Relaxed structures from a DFT study of Ag at the Σ11 (332)[1-10] symmetric tilt grain boundary in fcc Cu

They can include metastable forms and reference structures, such as a clean host or a free molecule. Learned potentials proposed many of the starting structures, and made any amorphous part.

A periodic cell (AgCu247), relaxed in r2SCAN with the first 40 atoms held:
248
Lattice="10.1135 0 0 5.0567 11.8591 0 0 0 24.1077" pbc="T T T"
Cu 1.264 0.145 0.593
Cu 3.793 0.145 0.593
Cu 6.321 0.145 0.593
Cu 8.849 0.145 0.593
Cu 2.528 2.314 0.646
Cu 5.057 2.314 0.646
Cu 7.585 2.314 0.646
Cu 10.113 2.314 0.646
Cu 3.793 4.415 1.07
Cu 6.321 4.415 1.07
Cu 8.849 4.415 1.07
Cu 11.377 4.415 1.07
Cu 5.057 6.715 1.414
Cu 7.585 6.715 1.414
Cu 10.113 6.715 1.414
Cu 12.641 6.715 1.414
Cu 6.321 8.959 1.498
Cu 8.849 8.959 1.498
Cu 11.377 8.959 1.498
Cu 13.906 8.959 1.498
Cu 3.793 3.03 22.609
Cu 6.321 3.03 22.609
Cu 8.849 3.03 22.609
Cu 11.377 3.03 22.609
Cu 2.528 0.786 22.694
Cu 5.057 0.786 22.694
Cu 7.585 0.786 22.694
Cu 10.113 0.786 22.694
Cu 6.321 10.344 23.037
Cu 8.849 10.344 23.037
Cu 11.377 10.344 23.037
Cu 13.906 10.344 23.037
Cu 3.793 6.074 23.515
Cu 6.321 6.074 23.515
Cu 8.849 6.074 23.515
Cu 11.377 6.074 23.515
Cu 5.057 8.244 23.462
Cu 7.585 8.244 23.462
Cu 10.113 8.244 23.462
Cu 12.641 8.244 23.462
Cu 5.057 10.942 2.358
Cu 7.586 10.947 2.365
Cu 10.113 10.947 2.365
Cu 12.641 10.947 2.365
Cu 1.265 1.304 2.694
Cu 3.793 1.304 2.701
Cu 6.32 1.304 2.701
Cu 8.848 1.304 2.694
Cu 2.529 3.448 2.981
Cu 5.056 3.448 2.986
Cu 7.583 3.448 2.982
Cu 10.113 3.448 2.981
Cu 3.793 5.652 3.29
Cu 6.319 5.652 3.29
Cu 8.849 5.652 3.291
Cu 11.377 5.652 3.291
Cu 5.056 7.886 3.569
Cu 7.587 7.886 3.572
Cu 10.113 7.888 3.574
Cu 12.639 7.886 3.572
Cu 6.321 9.933 4.182
Cu 8.848 9.94 4.189
Cu 11.375 9.94 4.189
Cu 13.903 9.933 4.182
Cu 2.526 0.229 4.622
Cu 5.055 0.229 4.623
Cu 7.583 0.229 4.622
Cu 10.111 0.217 4.597
Cu 1.265 2.407 4.911
Cu 3.791 2.409 4.925
Cu 6.319 2.409 4.925
Cu 8.845 2.407 4.911
Cu 2.534 4.598 5.196
Cu 5.056 4.596 5.205
Cu 7.577 4.598 5.196
Cu 10.113 4.594 5.198
Cu 3.793 6.792 5.505
Cu 6.32 6.792 5.505
Cu 8.851 6.787 5.51
Cu 11.376 6.787 5.51
Cu 5.056 8.896 6.019
Cu 7.588 8.895 6.023
Cu 10.113 8.9 6.026
Cu 12.637 8.895 6.023
Cu 6.323 10.994 6.533
Cu 8.848 11.008 6.546
Cu 11.377 11.008 6.546
Cu 13.902 10.994 6.533
Cu 10.113 1.311 6.796
Cu 2.526 1.344 6.857
Cu 5.057 1.343 6.853
Cu 7.587 1.344 6.857
Cu 3.801 3.533 7.133
Cu 6.315 3.533 7.133
Cu 8.823 3.549 7.099
Cu 11.406 3.55 7.1
Cu 2.539 5.721 7.424
Cu 5.058 5.719 7.428
Cu 7.576 5.721 7.424
Cu 10.114 5.706 7.431
Cu 3.794 7.863 7.857
Cu 6.32 7.863 7.857
Cu 8.851 7.853 7.858
Cu 11.376 7.853 7.858
Cu 5.055 9.901 8.489
Cu 7.592 9.893 8.489
Cu 10.112 9.9 8.489
Cu 12.632 9.893 8.489
Cu 1.292 0.231 8.761
Cu 8.819 0.231 8.761
Cu 3.8 0.278 8.772
Cu 6.312 0.277 8.772
Cu 2.584 2.49 9.088
Cu 5.058 2.491 9.077
Cu 7.531 2.49 9.088
Ag 10.114 2.477 9.101
Cu 3.803 4.651 9.351
Cu 6.309 4.651 9.351
Cu 8.813 4.695 9.35
Cu 11.413 4.696 9.35
Cu 5.055 6.869 9.688
Cu 7.576 6.876 9.691
Cu 10.111 6.869 9.69
Cu 12.646 6.876 9.691
Cu 3.791 8.844 10.578
Cu 6.316 8.844 10.577
Cu 8.847 8.835 10.581
Cu 11.373 8.835 10.582
Cu 5.054 11.092 10.653
Cu 7.588 11.072 10.658
Cu 10.111 11.073 10.654
Cu 12.635 11.072 10.658
Cu 3.811 1.523 11.009
Cu 6.308 1.523 11.009
Cu 1.315 1.511 11.091
Cu 8.804 1.511 11.092
Cu 2.529 3.639 11.407
Cu 5.056 3.635 11.406
Cu 7.584 3.639 11.407
Cu 10.114 3.647 11.475
Cu 3.791 5.803 11.459
Cu 6.318 5.803 11.459
Cu 8.847 5.814 11.467
Cu 11.376 5.815 11.467
Cu 5.055 9.52 12.719
Cu 7.588 9.532 12.72
Cu 10.111 9.546 12.718
Cu 12.635 9.532 12.72
Cu 6.315 11.664 12.674
Cu 8.844 11.71 12.656
Cu 11.377 11.71 12.656
Cu 13.907 11.663 12.675
Cu 3.786 7.436 13.142
Cu 6.321 7.436 13.142
Cu 8.849 7.447 13.147
Cu 11.371 7.447 13.147
Cu 3.792 2.902 13.548
Cu 6.32 2.902 13.549
Cu 2.525 5.15 13.47
Cu 5.054 5.146 13.467
Cu 7.582 5.15 13.47
Cu 10.111 5.163 13.483
Cu 1.266 2.911 13.575
Cu 8.845 2.911 13.575
Cu 2.523 0.913 14.419
Cu 5.055 0.916 14.419
Cu 7.586 0.913 14.419
Cu 10.111 0.912 14.418
Cu 6.317 10.544 14.779
Cu 13.906 10.544 14.779
Cu 8.846 10.554 14.762
Cu 11.377 10.554 14.762
Cu 5.054 8.401 15.056
Cu 7.583 8.407 15.057
Cu 10.111 8.412 15.057
Cu 12.64 8.407 15.057
Cu 3.79 6.204 15.361
Cu 6.318 6.204 15.361
Cu 8.844 6.209 15.366
Cu 11.377 6.209 15.365
Cu 2.529 3.979 15.637
Cu 5.056 3.975 15.632
Cu 7.583 3.979 15.637
Cu 10.113 3.981 15.642
Cu 1.263 1.926 16.241
Cu 3.791 1.924 16.241
Cu 6.321 1.925 16.241
Cu 8.849 1.926 16.241
Cu 5.056 11.635 16.678
Cu 7.584 11.634 16.675
Cu 10.113 11.634 16.673
Cu 12.641 11.634 16.675
Cu 6.32 9.449 16.989
Cu 13.907 9.449 16.99
Cu 8.849 9.453 16.983
Cu 11.379 9.453 16.983
Cu 5.055 7.265 17.276
Cu 7.582 7.267 17.276
Cu 10.112 7.269 17.276
Cu 12.641 7.267 17.276
Cu 3.793 5.072 17.58
Cu 6.32 5.073 17.58
Cu 8.849 5.074 17.582
Cu 11.378 5.074 17.582
Cu 2.527 2.963 18.084
Cu 5.056 2.963 18.082
Cu 7.584 2.963 18.084
Cu 10.112 2.964 18.085
Cu 1.262 0.855 18.593
Cu 3.791 0.855 18.592
Cu 6.319 0.855 18.592
Cu 8.847 0.855 18.593
Cu 5.056 10.521 18.904
Cu 7.584 10.521 18.903
Cu 10.113 10.521 18.901
Cu 12.641 10.521 18.903
Cu 3.79 8.336 19.197
Cu 6.318 8.336 19.197
Cu 8.846 8.337 19.195
Cu 11.375 8.337 19.195
Cu 5.055 6.155 19.5
Cu 7.583 6.155 19.5
Cu 10.112 6.156 19.5
Cu 12.64 6.155 19.5
Cu 3.792 4.003 19.925
Cu 6.319 4.003 19.925
Cu 8.848 4.003 19.926
Cu 11.376 4.004 19.926
Cu 2.528 1.952 20.532
Cu 5.056 1.952 20.532
Cu 7.584 1.952 20.532
Cu 10.112 1.952 20.532
Cu 6.321 11.58 20.814
Cu 8.85 11.58 20.813
Cu 11.378 11.58 20.813
Cu 13.906 11.58 20.814
Cu 5.056 9.379 21.126
Cu 7.585 9.379 21.125
Cu 10.113 9.379 21.124
Cu 12.641 9.379 21.125
Cu 3.793 7.235 21.415
Cu 6.321 7.235 21.414
Cu 8.849 7.235 21.414
Cu 11.378 7.235 21.413
Cu 2.529 5.015 21.747
Cu 5.057 5.015 21.747
Cu 7.585 5.015 21.747
Cu 10.113 5.015 21.747

A slab (AgCu247), relaxed in r2SCAN with the first 40 atoms held:
248
Lattice="10.1135 0 0 5.0567 11.8591 0 0 0 36.2" pbc="T T F"
Cu 3.795 3.041 16.538
Cu 6.323 3.041 16.538
Cu 8.852 3.041 16.538
Cu 11.379 3.041 16.538
Cu 2.531 0.816 16.65
Cu 5.059 0.816 16.65
Cu 7.587 0.816 16.65
Cu 10.115 0.816 16.65
Cu 6.323 10.397 17.02
Cu 8.852 10.397 17.02
Cu 11.379 10.397 17.02
Cu 13.908 10.397 17.02
Cu 3.795 6.149 17.54
Cu 6.323 6.149 17.54
Cu 8.852 6.149 17.54
Cu 11.379 6.149 17.54
Cu 5.059 8.313 17.496
Cu 7.587 8.313 17.496
Cu 10.115 8.313 17.496
Cu 12.644 8.313 17.496
Cu 1.266 0.22 18.663
Cu 3.795 0.22 18.663
Cu 6.323 0.22 18.663
Cu 8.852 0.22 18.663
Cu 2.531 2.384 18.707
Cu 5.059 2.384 18.707
Cu 7.587 2.384 18.707
Cu 10.115 2.384 18.707
Cu 3.795 4.467 19.183
Cu 6.323 4.467 19.183
Cu 8.852 4.467 19.183
Cu 11.379 4.467 19.183
Cu 5.059 6.745 19.553
Cu 7.587 6.745 19.553
Cu 10.115 6.745 19.553
Cu 12.644 6.745 19.553
Cu 6.323 8.971 19.665
Cu 8.852 8.971 19.665
Cu 11.379 8.971 19.665
Cu 13.908 8.971 19.665
Cu 6.319 11.564 6.495
Cu 8.848 11.564 6.495
Cu 11.376 11.564 6.495
Cu 13.904 11.564 6.495
Cu 5.055 9.448 6.796
Cu 7.584 9.448 6.796
Cu 10.112 9.448 6.796
Cu 12.64 9.448 6.796
Cu 3.791 7.311 7.146
Cu 6.32 7.311 7.146
Cu 8.848 7.311 7.146
Cu 11.376 7.311 7.146
Cu 2.527 5.165 7.498
Cu 5.055 5.165 7.498
Cu 7.584 5.165 7.499
Cu 10.112 5.165 7.498
Cu 3.792 3.021 7.849
Cu 6.32 3.021 7.849
Cu 8.848 3.021 7.849
Cu 11.377 3.021 7.849
Cu 2.527 0.906 8.238
Cu 5.056 0.906 8.238
Cu 7.584 0.906 8.238
Cu 10.112 0.906 8.238
Cu 6.321 10.575 8.7
Cu 8.849 10.575 8.7
Cu 11.377 10.575 8.7
Cu 13.906 10.575 8.7
Cu 5.057 8.391 9.038
Cu 7.586 8.391 9.038
Cu 10.114 8.391 9.038
Cu 12.642 8.391 9.038
Cu 3.792 6.219 9.393
Cu 6.321 6.219 9.393
Cu 8.849 6.219 9.393
Cu 11.378 6.219 9.393
Cu 2.529 4.052 9.755
Cu 5.058 4.052 9.755
Cu 7.586 4.052 9.755
Cu 10.114 4.052 9.755
Cu 1.266 1.911 10.167
Cu 3.794 1.911 10.167
Cu 6.323 1.911 10.167
Cu 8.851 1.911 10.167
Cu 5.06 11.65 10.591
Cu 7.588 11.65 10.591
Cu 10.116 11.65 10.591
Cu 12.645 11.65 10.591
Cu 6.324 9.474 10.936
Cu 8.852 9.474 10.936
Cu 11.381 9.474 10.936
Cu 13.909 9.474 10.936
Cu 5.06 7.298 11.287
Cu 7.588 7.298 11.287
Cu 10.116 7.298 11.287
Cu 12.645 7.298 11.287
Cu 3.796 5.126 11.654
Cu 6.324 5.126 11.654
Cu 8.852 5.126 11.654
Cu 11.381 5.126 11.654
Cu 2.53 2.976 12.063
Cu 5.058 2.976 12.063
Cu 7.587 2.976 12.063
Cu 10.115 2.976 12.062
Cu 1.264 0.862 12.523
Cu 3.793 0.862 12.523
Cu 6.321 0.862 12.523
Cu 8.849 0.862 12.523
Cu 5.056 10.547 12.851
Cu 7.585 10.547 12.851
Cu 10.113 10.547 12.851
Cu 12.641 10.547 12.851
Cu 3.791 8.379 13.187
Cu 6.32 8.378 13.187
Cu 8.848 8.379 13.187
Cu 11.376 8.379 13.188
Cu 5.056 6.207 13.546
Cu 7.585 6.207 13.546
Cu 10.113 6.207 13.546
Cu 12.641 6.207 13.546
Cu 3.793 4.03 13.945
Cu 6.322 4.03 13.945
Cu 8.85 4.03 13.945
Cu 11.378 4.03 13.945
Cu 2.529 1.956 14.467
Cu 5.058 1.956 14.467
Cu 7.586 1.956 14.467
Cu 10.114 1.956 14.467
Cu 6.323 11.606 14.767
Cu 8.851 11.606 14.767
Cu 11.379 11.606 14.767
Cu 13.908 11.606 14.767
Cu 5.058 9.428 15.109
Cu 7.587 9.428 15.109
Cu 10.115 9.427 15.109
Cu 12.643 9.428 15.109
Cu 3.795 7.301 15.439
Cu 6.323 7.301 15.439
Cu 8.852 7.301 15.439
Cu 11.38 7.301 15.439
Cu 2.53 5.068 15.776
Cu 5.059 5.069 15.776
Cu 7.587 5.069 15.776
Cu 10.116 5.069 15.775
Cu 5.059 10.999 20.427
Cu 7.587 10.999 20.427
Cu 10.115 10.998 20.426
Cu 12.644 10.998 20.426
Cu 1.266 1.372 20.765
Cu 3.794 1.371 20.763
Cu 6.323 1.371 20.763
Cu 8.851 1.371 20.763
Cu 2.529 3.498 21.096
Cu 5.057 3.497 21.093
Cu 7.586 3.497 21.093
Cu 10.115 3.498 21.096
Cu 3.793 5.675 21.437
Cu 6.322 5.675 21.436
Cu 8.851 5.675 21.437
Cu 11.378 5.675 21.438
Cu 5.056 7.885 21.734
Cu 7.585 7.885 21.735
Cu 10.114 7.884 21.736
Cu 12.641 7.884 21.736
Cu 6.32 9.959 22.256
Cu 8.849 9.959 22.255
Cu 11.377 9.958 22.255
Cu 13.905 9.959 22.255
Cu 2.526 0.278 22.658
Cu 5.055 0.276 22.656
Cu 7.583 0.276 22.656
Cu 10.112 0.278 22.658
Cu 1.262 2.449 23.021
Cu 3.79 2.447 23.015
Cu 6.318 2.446 23.014
Cu 8.847 2.447 23.015
Cu 2.526 4.615 23.357
Cu 5.054 4.614 23.351
Cu 7.583 4.615 23.351
Cu 10.112 4.615 23.357
Cu 3.79 6.788 23.68
Cu 6.319 6.789 23.677
Cu 8.849 6.788 23.68
Cu 11.376 6.787 23.683
Cu 5.056 8.905 24.135
Cu 7.586 8.905 24.135
Cu 10.114 8.904 24.137
Cu 12.641 8.904 24.137
Cu 6.322 11.055 24.548
Cu 8.851 11.053 24.547
Cu 11.379 11.052 24.546
Cu 13.907 11.053 24.547
Cu 2.529 1.369 24.919
Cu 5.058 1.365 24.914
Cu 7.586 1.365 24.914
Cu 10.115 1.369 24.919
Cu 3.794 3.54 25.267
Cu 6.322 3.54 25.264
Cu 8.849 3.54 25.267
Cu 11.378 3.547 25.282
Cu 2.528 5.714 25.621
Cu 5.058 5.716 25.609
Cu 7.586 5.716 25.609
Cu 10.115 5.714 25.621
Cu 3.793 7.841 26.028
Cu 6.32 7.842 26.024
Cu 8.847 7.841 26.028
Cu 11.377 7.837 26.034
Cu 5.055 9.981 26.445
Cu 7.584 9.981 26.445
Cu 10.113 9.977 26.446
Cu 12.64 9.977 26.446
Cu 1.262 0.289 26.811
Cu 3.79 0.286 26.809
Cu 6.318 0.282 26.807
Cu 8.847 0.285 26.809
Cu 2.525 2.463 27.171
Cu 5.055 2.453 27.162
Cu 7.582 2.453 27.162
Cu 10.112 2.463 27.171
Cu 3.791 4.638 27.503
Cu 6.318 4.636 27.497
Cu 8.844 4.638 27.503
Cu 11.375 4.657 27.545
Cu 5.061 6.837 27.949
Cu 7.573 6.837 27.949
Cu 10.092 6.834 27.951
Cu 12.655 6.834 27.952
Cu 6.317 8.95 28.348
Cu 8.843 8.947 28.352
Cu 11.374 8.941 28.353
Cu 13.905 8.947 28.352
Cu 5.053 11.091 28.704
Cu 7.58 11.091 28.704
Cu 10.108 11.085 28.702
Cu 12.638 11.085 28.702
Cu 1.26 1.379 29.059
Cu 3.789 1.371 29.057
Cu 6.317 1.365 29.054
Cu 8.844 1.371 29.056
Cu 2.54 3.507 29.414
Cu 5.06 3.499 29.405
Cu 7.572 3.498 29.405
Cu 10.092 3.506 29.413
Cu 3.857 5.629 29.705
Cu 6.316 5.625 29.701
Cu 8.774 5.628 29.705
Ag 11.372 5.766 29.988

A slab (AgCu247), relaxed in r2SCAN with the first 40 atoms held:
248
Lattice="10.1135 0 0 5.0567 11.8591 0 0 0 36.2" pbc="T T F"
Cu 3.795 3.041 16.538
Cu 6.323 3.041 16.538
Cu 8.852 3.041 16.538
Cu 11.379 3.041 16.538
Cu 2.531 0.816 16.65
Cu 5.059 0.816 16.65
Cu 7.587 0.816 16.65
Cu 10.115 0.816 16.65
Cu 6.323 10.397 17.02
Cu 8.852 10.397 17.02
Cu 11.379 10.397 17.02
Cu 13.908 10.397 17.02
Cu 3.795 6.149 17.54
Cu 6.323 6.149 17.54
Cu 8.852 6.149 17.54
Cu 11.379 6.149 17.54
Cu 5.059 8.313 17.496
Cu 7.587 8.313 17.496
Cu 10.115 8.313 17.496
Cu 12.644 8.313 17.496
Cu 1.266 0.22 18.663
Cu 3.795 0.22 18.663
Cu 6.323 0.22 18.663
Cu 8.852 0.22 18.663
Cu 2.531 2.384 18.707
Cu 5.059 2.384 18.707
Cu 7.587 2.384 18.707
Cu 10.115 2.384 18.707
Cu 3.795 4.467 19.183
Cu 6.323 4.467 19.183
Cu 8.852 4.467 19.183
Cu 11.379 4.467 19.183
Cu 5.059 6.745 19.553
Cu 7.587 6.745 19.553
Cu 10.115 6.745 19.553
Cu 12.644 6.745 19.553
Cu 6.323 8.971 19.665
Cu 8.852 8.971 19.665
Cu 11.379 8.971 19.665
Cu 13.908 8.971 19.665
Cu 6.32 11.564 6.493
Cu 8.848 11.564 6.493
Cu 11.376 11.564 6.493
Cu 13.905 11.564 6.493
Cu 5.056 9.448 6.795
Cu 7.584 9.448 6.795
Cu 10.112 9.448 6.795
Cu 12.641 9.448 6.795
Cu 3.792 7.311 7.145
Cu 6.32 7.311 7.145
Cu 8.849 7.311 7.145
Cu 11.377 7.311 7.145
Cu 2.527 5.165 7.497
Cu 5.056 5.165 7.497
Cu 7.584 5.165 7.497
Cu 10.113 5.165 7.497
Cu 3.792 3.021 7.848
Cu 6.321 3.021 7.848
Cu 8.849 3.021 7.848
Cu 11.377 3.021 7.848
Cu 2.528 0.906 8.237
Cu 5.056 0.906 8.237
Cu 7.585 0.906 8.237
Cu 10.113 0.906 8.237
Cu 6.321 10.575 8.699
Cu 8.85 10.575 8.699
Cu 11.378 10.575 8.699
Cu 13.906 10.575 8.699
Cu 5.058 8.391 9.037
Cu 7.586 8.391 9.037
Cu 10.114 8.391 9.037
Cu 12.643 8.391 9.037
Cu 3.793 6.219 9.391
Cu 6.321 6.219 9.391
Cu 8.85 6.219 9.391
Cu 11.378 6.219 9.391
Cu 2.53 4.052 9.753
Cu 5.058 4.052 9.753
Cu 7.587 4.052 9.753
Cu 10.115 4.052 9.753
Cu 1.266 1.911 10.166
Cu 3.795 1.911 10.166
Cu 6.323 1.911 10.166
Cu 8.852 1.911 10.166
Cu 5.06 11.65 10.59
Cu 7.588 11.65 10.59
Cu 10.117 11.65 10.59
Cu 12.645 11.65 10.59
Cu 6.324 9.474 10.935
Cu 8.853 9.474 10.935
Cu 11.381 9.474 10.935
Cu 13.909 9.474 10.935
Cu 5.06 7.298 11.286
Cu 7.589 7.298 11.286
Cu 10.117 7.298 11.286
Cu 12.645 7.298 11.286
Cu 3.796 5.126 11.653
Cu 6.324 5.126 11.653
Cu 8.853 5.126 11.653
Cu 11.381 5.126 11.653
Cu 2.53 2.976 12.062
Cu 5.059 2.976 12.062
Cu 7.587 2.976 12.062
Cu 10.115 2.976 12.062
Cu 1.265 0.862 12.523
Cu 3.793 0.862 12.523
Cu 6.321 0.861 12.523
Cu 8.85 0.862 12.523
Cu 5.057 10.547 12.85
Cu 7.585 10.547 12.85
Cu 10.113 10.547 12.85
Cu 12.642 10.547 12.85
Cu 3.792 8.378 13.187
Cu 6.32 8.378 13.187
Cu 8.848 8.378 13.187
Cu 11.377 8.378 13.187
Cu 5.056 6.207 13.545
Cu 7.585 6.207 13.545
Cu 10.113 6.207 13.545
Cu 12.641 6.207 13.545
Cu 3.793 4.03 13.945
Cu 6.322 4.03 13.944
Cu 8.85 4.03 13.945
Cu 11.378 4.03 13.944
Cu 2.529 1.956 14.467
Cu 5.058 1.956 14.467
Cu 7.586 1.956 14.467
Cu 10.115 1.956 14.467
Cu 6.323 11.606 14.766
Cu 8.851 11.606 14.766
Cu 11.38 11.606 14.766
Cu 13.908 11.606 14.766
Cu 5.058 9.428 15.109
Cu 7.587 9.428 15.109
Cu 10.115 9.427 15.109
Cu 12.643 9.428 15.109
Cu 3.795 7.3 15.439
Cu 6.323 7.3 15.439
Cu 8.852 7.301 15.439
Cu 11.38 7.301 15.439
Cu 2.531 5.068 15.775
Cu 5.059 5.068 15.775
Cu 7.587 5.068 15.775
Cu 10.116 5.069 15.775
Cu 5.058 10.997 20.428
Cu 7.588 10.998 20.428
Cu 10.117 10.998 20.431
Cu 12.643 10.998 20.431
Cu 1.266 1.369 20.765
Cu 3.796 1.369 20.765
Cu 6.323 1.37 20.766
Cu 8.85 1.369 20.765
Cu 2.53 3.497 21.093
Cu 5.058 3.498 21.094
Cu 7.586 3.498 21.094
Cu 10.115 3.497 21.093
Cu 3.794 5.677 21.435
Cu 6.322 5.677 21.436
Cu 8.851 5.677 21.435
Cu 11.379 5.677 21.435
Cu 5.057 7.888 21.733
Cu 7.586 7.888 21.733
Cu 10.115 7.889 21.736
Cu 12.642 7.889 21.736
Cu 6.322 9.96 22.256
Cu 8.852 9.96 22.262
Cu 11.378 9.96 22.268
Cu 13.905 9.96 22.262
Cu 2.53 0.276 22.659
Cu 5.058 0.276 22.665
Cu 7.582 0.276 22.665
Cu 10.11 0.276 22.659
Cu 1.263 2.447 23.012
Cu 3.792 2.448 23.015
Cu 8.847 2.448 23.014
Cu 6.32 2.451 23.017
Cu 2.528 4.618 23.349
Cu 10.113 4.618 23.349
Cu 5.056 4.62 23.352
Cu 7.585 4.62 23.351
Cu 3.793 6.795 23.676
Cu 6.321 6.794 23.678
Cu 8.849 6.795 23.676
Cu 11.378 6.795 23.677
Cu 5.059 8.91 24.138
Cu 7.586 8.909 24.138
Cu 10.116 8.908 24.153
Cu 12.642 8.909 24.153
Cu 6.324 11.058 24.547
Cu 8.857 11.054 24.558
Cu 11.381 11.051 24.571
Cu 13.904 11.054 24.558
Cu 2.533 1.369 24.914
Cu 5.062 1.37 24.919
Cu 7.586 1.37 24.919
Cu 10.115 1.369 24.914
Cu 3.797 3.544 25.263
Cu 6.324 3.548 25.267
Cu 8.851 3.544 25.263
Cu 11.381 3.543 25.259
Cu 2.533 5.72 25.603
Cu 5.06 5.723 25.61
Cu 7.587 5.723 25.61
Cu 10.115 5.72 25.603
Cu 3.797 7.849 26.033
Cu 6.323 7.849 26.031
Cu 8.848 7.849 26.032
Cu 11.379 7.842 26.044
Cu 5.058 9.992 26.446
Cu 7.586 9.992 26.446
Cu 10.12 9.975 26.488
Cu 12.637 9.976 26.488
Cu 1.264 0.299 26.808
Cu 3.792 0.297 26.812
Cu 6.321 0.291 26.823
Cu 8.849 0.297 26.812
Cu 2.528 2.467 27.162
Cu 5.059 2.463 27.167
Cu 7.583 2.463 27.167
Cu 10.114 2.467 27.162
Cu 3.8 4.636 27.499
Cu 6.32 4.645 27.504
Cu 8.841 4.636 27.499
Cu 11.377 4.641 27.493
Cu 10.078 6.793 27.926
Cu 12.675 6.793 27.926
Cu 5.066 6.834 27.958
Cu 7.573 6.833 27.958
Cu 3.847 8.954 28.361
Cu 6.32 8.96 28.352
Cu 8.792 8.954 28.362
Ag 11.376 8.881 28.745
Cu 5.063 11.116 28.708
Cu 7.575 11.116 28.707
Cu 10.084 11.152 28.727
Cu 12.668 11.153 28.727
Cu 1.262 1.404 29.059
Cu 3.78 1.412 29.063
Cu 6.319 1.408 29.067
Cu 8.858 1.413 29.062
Cu 2.521 3.546 29.406
Cu 5.053 3.535 29.413
Cu 7.585 3.535 29.413
Cu 10.117 3.546 29.406
Cu 6.319 5.644 29.713
Cu 8.842 5.65 29.71
Cu 3.795 5.65 29.71
Cu 11.375 5.68 29.692
